Relaxed surfaces of C9Ti12Pt2Au4 (C2/m)

Miller indices refer to the conventional cell with roughly a = 5.3 Å, b = 9.2 Å, c = 13.8 Å, beta = 90.0°. A slab's termination, or an adsorbate's site, needn't be the most stable one. Unless it was free, the lattice is the bulk crystal's, which may come from another functional.

A (001) slab (4 Au, 9 C, 2 Pt and 12 Ti atoms), relaxed in RPBE:
27
Lattice="5.3741 0 0 2.687 4.6536 0 0 0 26.3844" pbc="T T F"
Au 0.919 1.551 7.387
Au 3.606 3.103 7.387
Pt 3.605 0 7.608
Ti 5.35 0 9.559
Ti 2.73 1.513 9.559
Ti 5.417 3.141 9.559
C 1.811 0 10.629
C 4.499 1.552 10.631
C 1.812 3.102 10.631
Ti 3.604 0 12
Ti 0.915 1.552 11.983
Ti 3.602 3.101 11.983
C 0.02 0 13.192
C 2.707 1.552 13.192
C 5.394 3.101 13.192
Ti 1.81 0 14.384
Ti 4.499 1.552 14.401
Ti 1.812 3.101 14.401
C 3.603 0 15.755
C 0.915 1.552 15.753
C 3.602 3.102 15.753
Ti 0.064 0 16.826
Ti 2.684 1.513 16.826
Ti 5.371 3.141 16.826
Pt 1.809 0 18.777
Au 4.495 1.551 18.998
Au 1.808 3.103 18.998

A (001) slab with F added as an adsorbate (4 Au, 9 C, 1 F, 2 Pt and 12 Ti atoms), relaxed in RPBE with the first 18 atoms held:
28
Lattice="2.687 4.6536 0 -2.687 4.6536 0 0 0 26.3844" pbc="T T F"
Au -1.768 3.103 6.137
Au -1.768 6.204 6.137
Pt 0.918 4.654 6.358
Ti 0.043 3.141 8.309
Ti 2.663 4.654 8.309
Ti 0.043 6.166 8.309
C -0.875 1.552 9.381
C -0.876 4.654 9.379
C -0.875 7.755 9.381
Ti -1.772 3.101 10.733
Ti -1.772 6.206 10.733
Ti 0.917 4.654 10.75
C 0.02 3.101 11.942
C -2.667 4.654 11.942
C 0.02 6.206 11.942
Ti -0.877 4.654 13.134
Ti -0.875 1.552 13.151
Ti -0.875 7.755 13.151
C -1.774 3.098 14.493
C 0.92 4.654 14.495
C -1.774 6.21 14.493
Ti -0.021 3.174 15.585
Ti -2.587 4.654 15.583
Ti -0.021 6.135 15.583
Pt -0.879 4.66 17.579
Au -0.878 1.55 17.725
Au -0.875 7.758 17.725
F -0.893 4.682 19.613
